Relaxed crystal structures

MgHg2ZnSe4 (I-42m), relaxed in r2SCAN:
{"group": "I-42m", "cell": {"a": 6.003, "c": 11.934}, "sites": [["Mg", "2a", 0, 0, 0], ["Zn", "2b", 0, 0, 0.5], ["Hg", "4d", 0, 0.5, 0.25], ["Se", "8i", 0.2584, 0.2584, 0.1145]]}

MgZn2Se2S (P3m1), relaxed in r2SCAN:
{"group": "P3m1", "cell": {"a": 4.009, "c": 9.809}, "sites": [["Mg", "1a", 0, 0, 0], ["Se", "1a", 0, 0, 0.2634], ["Zn", "1b", "1/3", "2/3", 0.3479], ["Se", "1b", "1/3", "2/3", 0.5978], ["Zn", "1c", "2/3", "1/3", 0.6817], ["S", "1c", "2/3", "1/3", 0.9202]]}

Mg2HgSe3 (P3m1), relaxed in r2SCAN:
{"group": "P3m1", "cell": {"a": 4.27, "c": 10.392}, "sites": [["Hg", "1a", 0, 0, 0], ["Se", "1a", 0, 0, 0.2567], ["Mg", "1b", "1/3", "2/3", 0.3312], ["Se", "1b", "1/3", "2/3", 0.5798], ["Mg", "1c", "2/3", "1/3", 0.6571], ["Se", "1c", "2/3", "1/3", 0.9051]]}

Mg2HgSe3 (Imm2), relaxed in r2SCAN:
{"group": "Imm2", "cell": {"a": 4.277, "b": 12.767, "c": 6}, "sites": [["Hg", "2a", 0, 0, 0], ["Mg", "4d", 0, 0.3321, 0.0048], ["Se", "2b", 0, 0.5, 0.7684], ["Se", "4d", 0, 0.8279, 0.7438]]}

MgZn3GaAsSe4 (R3m), relaxed in r2SCAN:
{"group": "R3m", "cell": {"a": 4.036, "c": 49.825}, "sites": [["Ga", "3a", 0, 0, 0], ["Se", "3a", 0, 0, 0.0504], ["Mg", "3a", 0, 0, 0.2005], ["Se", "3a", 0, 0, 0.2519], ["Zn", "3a", 0, 0, 0.4001], ["Se", "3a", 0, 0, 0.449], ["Zn", "3a", 0, 0, 0.6025], ["As", "3a", 0, 0, 0.6517], ["Zn", "3a", 0, 0, 0.7988], ["Se", "3a", 0, 0, 0.8477]]}

Mg2Zn2GaAsSe4 (R3m), relaxed in r2SCAN:
{"group": "R3m", "cell": {"a": 4.069, "c": 50.413}, "sites": [["Ga", "3a", 0, 0, 0], ["Se", "3a", 0, 0, 0.0498], ["Mg", "3a", 0, 0, 0.2027], ["Se", "3a", 0, 0, 0.2535], ["Zn", "3a", 0, 0, 0.399], ["Se", "3a", 0, 0, 0.4473], ["Zn", "3a", 0, 0, 0.6035], ["As", "3a", 0, 0, 0.6521], ["Mg", "3a", 0, 0, 0.7996], ["Se", "3a", 0, 0, 0.8501]]}

Mg2Cd2InAsSe4 (R3m), relaxed in r2SCAN:
{"group": "R3m", "cell": {"a": 4.282, "c": 52.503}, "sites": [["In", "3a", 0, 0, 0], ["Se", "3a", 0, 0, 0.0514], ["Mg", "3a", 0, 0, 0.1999], ["Se", "3a", 0, 0, 0.2485], ["Cd", "3a", 0, 0, 0.4028], ["Se", "3a", 0, 0, 0.4531], ["Cd", "3a", 0, 0, 0.6005], ["As", "3a", 0, 0, 0.6509], ["Mg", "3a", 0, 0, 0.802], ["Se", "3a", 0, 0, 0.8507]]}

Mg3InAsSe3 (R3m), relaxed in r2SCAN:
{"group": "R3m", "cell": {"a": 4.243, "c": 41.578}, "sites": [["In", "3a", 0, 0, 0], ["Se", "3a", 0, 0, 0.0651], ["Mg", "3a", 0, 0, 0.2494], ["As", "3a", 0, 0, 0.3125], ["Mg", "3a", 0, 0, 0.5006], ["Se", "3a", 0, 0, 0.5622], ["Mg", "3a", 0, 0, 0.7517], ["Se", "3a", 0, 0, 0.8134]]}

Mg3ZnInAsSe4 (R3m), relaxed in r2SCAN:
{"group": "R3m", "cell": {"a": 4.199, "c": 51.32}, "sites": [["In", "3a", 0, 0, 0], ["Se", "3a", 0, 0, 0.0527], ["Mg", "3a", 0, 0, 0.2036], ["Se", "3a", 0, 0, 0.2536], ["Mg", "3a", 0, 0, 0.4028], ["Se", "3a", 0, 0, 0.4527], ["Zn", "3a", 0, 0, 0.6019], ["As", "3a", 0, 0, 0.6497], ["Mg", "3a", 0, 0, 0.8032], ["Se", "3a", 0, 0, 0.8531]]}

Mg4InAsSe4 (R3m), relaxed in r2SCAN:
{"group": "R3m", "cell": {"a": 4.245, "c": 51.697}, "sites": [["In", "3a", 0, 0, 0], ["Se", "3a", 0, 0, 0.0525], ["Mg", "3a", 0, 0, 0.1342], ["Se", "3a", 0, 0, 0.1839], ["Mg", "3a", 0, 0, 0.2658], ["As", "3a", 0, 0, 0.3168], ["Mg", "3a", 0, 0, 0.7351], ["Se", "3a", 0, 0, 0.7848], ["Mg", "3a", 0, 0, 0.8666], ["Se", "3a", 0, 0, 0.9163]]}

MgCdInAsSe2 (P3m1), relaxed in r2SCAN:
{"group": "P3m1", "cell": {"a": 4.288, "c": 10.524}, "sites": [["In", "1a", 0, 0, 0], ["Se", "1a", 0, 0, 0.2558], ["Mg", "1b", "1/3", "2/3", 0.3338], ["Se", "1b", "1/3", "2/3", 0.5756], ["Cd", "1c", "2/3", "1/3", 0.6698], ["As", "1c", "2/3", "1/3", 0.9206]]}

MgCdInAsSe2 (P63mc), relaxed in r2SCAN:
{"group": "P6_3mc", "cell": {"a": 4.29, "c": 21.023}, "sites": [["In", "2b", "1/3", "2/3", 0], ["Se", "2b", "1/3", "2/3", 0.128], ["Mg", "2b", "1/3", "2/3", 0.6663], ["Se", "2b", "1/3", "2/3", 0.7875], ["Cd", "2b", "1/3", "2/3", 0.3346], ["As", "2b", "1/3", "2/3", 0.4604]]}

MgCdInAsSe2 (R3m), relaxed in r2SCAN:
{"group": "R3m", "cell": {"a": 4.19, "c": 31.049}, "sites": [["In", "3a", 0, 0, 0], ["Se", "3a", 0, 0, 0.0847], ["Cd", "3a", 0, 0, 0.2202], ["As", "3a", 0, 0, 0.3036], ["Se", "3a", 0, 0, 0.5128], ["Mg", "3a", 0, 0, 0.7848]]}
